Relaxed structures: Cu(111) on W2C(111) (ζ-Fe2N structure)

The metal film is strained to fit the substrate, and the learned potential PET-MAD placed it. DFT then relaxed the substrate's upper half and the film's two nearest planes, with the rest of the film rigid.

The substrate's slab alone (24 C and 48 W atoms), relaxed in r2SCAN+rVV10:
72
Lattice="7.0126 0 0 0.6849 13.9934 0 0 0 27.0001" pbc="T T F"
C 0.563 4.571 5.5
C 4.412 11.567 5.5
C 2.204 1.266 5.622
W 0.336 6.705 5.623
C 6.052 8.263 5.622
W 4.184 13.702 5.623
W 2.642 4.711 5.773
W 6.491 11.707 5.773
W 5.583 4.457 6.158
W 2.419 11.454 6.158
C 5.733 2.38 6.342
C 4.114 6.001 6.308
C 2.569 9.376 6.342
C 0.95 12.998 6.308
W 0.819 2.601 6.373
W 4.668 9.598 6.373
W 3.662 2.369 6.717
W 0.498 9.366 6.717
W 5.795 0.372 6.924
W 2.631 7.369 6.924
W 1.677 0.063 7.44
W 5.526 7.06 7.44
W 0.806 5.139 7.73
W 4.655 12.136 7.73
W 3.631 4.931 8.267
W 7.48 11.927 8.267
W 5.86 3.022 8.517
W 2.696 10.019 8.517
C 3.779 2.855 8.732
C 2.195 6.405 8.719
C 0.615 9.852 8.732
C 6.044 13.402 8.719
W 1.697 2.727 8.983
W 5.546 9.723 8.983
W 3.946 0.824 9.302
W 0.782 7.821 9.302
C 1.859 0.703 9.532
C 0.277 4.201 9.532
C 5.708 7.7 9.532
C 4.126 11.198 9.532
W 6.782 0.566 9.736
W 3.618 7.562 9.736
W 5.833 5.631 10.057
W 2.669 12.628 10.057
W 1.764 5.296 10.5
W 5.612 12.293 10.5
W 3.97 3.547 10.735
W 0.806 10.544 10.735
W 6.747 3.203 11.275
W 3.583 10.199 11.275
W 2.014 1.277 11.578
W 5.862 8.274 11.578
C 6.928 1.091 11.739
C 3.764 8.088 11.739
W 4.802 0.984 11.977
W 1.638 7.981 11.977
W 3.93 6.008 12.226
W 0.766 13.004 12.226
W 6.725 5.756 12.555
C 1.824 6.026 12.636
W 3.561 12.753 12.555
C 5.672 13.023 12.636
C 3.408 2.402 12.686
C 7.256 9.398 12.686
W 1.976 3.947 12.848
W 5.824 10.944 12.848
W 4.883 3.69 13.256
W 1.719 10.687 13.256
C 6.98 3.896 13.54
C 3.816 10.892 13.54
W 7.095 1.893 13.556
W 3.931 8.89 13.556

The strained film alone (68 Cu atoms), relaxed in r2SCAN+rVV10:
68
Lattice="7.0126 0 0 0.6849 13.9934 0 0 0 27.0001" pbc="T T F"
Cu 4.064 0.182 15.907
Cu 6.58 1.005 15.907
Cu 2.082 1.828 15.907
Cu 4.598 2.651 15.907
Cu 7.113 3.475 15.907
Cu 2.616 4.298 15.907
Cu 5.131 5.121 15.907
Cu 0.634 5.944 15.907
Cu 3.149 6.767 15.907
Cu 5.664 7.59 15.907
Cu 1.167 8.413 15.907
Cu 3.682 9.237 15.907
Cu 6.198 10.06 15.907
Cu 1.7 10.883 15.907
Cu 4.216 11.706 15.907
Cu 6.731 12.529 15.907
Cu 2.234 13.352 15.907
Cu 1.024 0.78 17.91
Cu 3.539 1.603 17.91
Cu 6.054 2.426 17.91
Cu 1.557 3.249 17.91
Cu 4.073 4.073 17.91
Cu 6.588 4.896 17.91
Cu 2.091 5.719 17.91
Cu 4.606 6.542 17.91
Cu 7.121 7.365 17.91
Cu 2.624 8.188 17.91
Cu 5.139 9.011 17.91
Cu 0.642 9.835 17.91
Cu 3.157 10.658 17.91
Cu 5.673 11.481 17.91
Cu 1.175 12.304 17.91
Cu 3.691 13.127 17.91
Cu 6.206 13.95 17.91
Cu 2.483 0.555 19.927
Cu 4.998 1.378 19.927
Cu 0.501 2.201 19.927
Cu 3.016 3.024 19.927
Cu 5.531 3.848 19.927
Cu 1.034 4.671 19.927
Cu 3.549 5.494 19.927
Cu 6.065 6.317 19.927
Cu 1.567 7.14 19.927
Cu 4.083 7.963 19.927
Cu 6.598 8.786 19.927
Cu 2.101 9.61 19.927
Cu 4.616 10.433 19.927
Cu 7.131 11.256 19.927
Cu 2.634 12.079 19.927
Cu 5.149 12.902 19.927
Cu 7.665 13.725 19.927
Cu 3.982 0.281 21.983
Cu 6.497 1.104 21.983
Cu 2 1.927 21.983
Cu 4.515 2.75 21.983
Cu 7.03 3.573 21.983
Cu 2.533 4.396 21.983
Cu 5.049 5.219 21.983
Cu 0.551 6.043 21.983
Cu 3.067 6.866 21.983
Cu 5.582 7.689 21.983
Cu 1.085 8.512 21.983
Cu 3.6 9.335 21.983
Cu 6.115 10.158 21.983
Cu 1.618 10.981 21.983
Cu 4.133 11.805 21.983
Cu 6.649 12.628 21.983
Cu 2.151 13.451 21.983
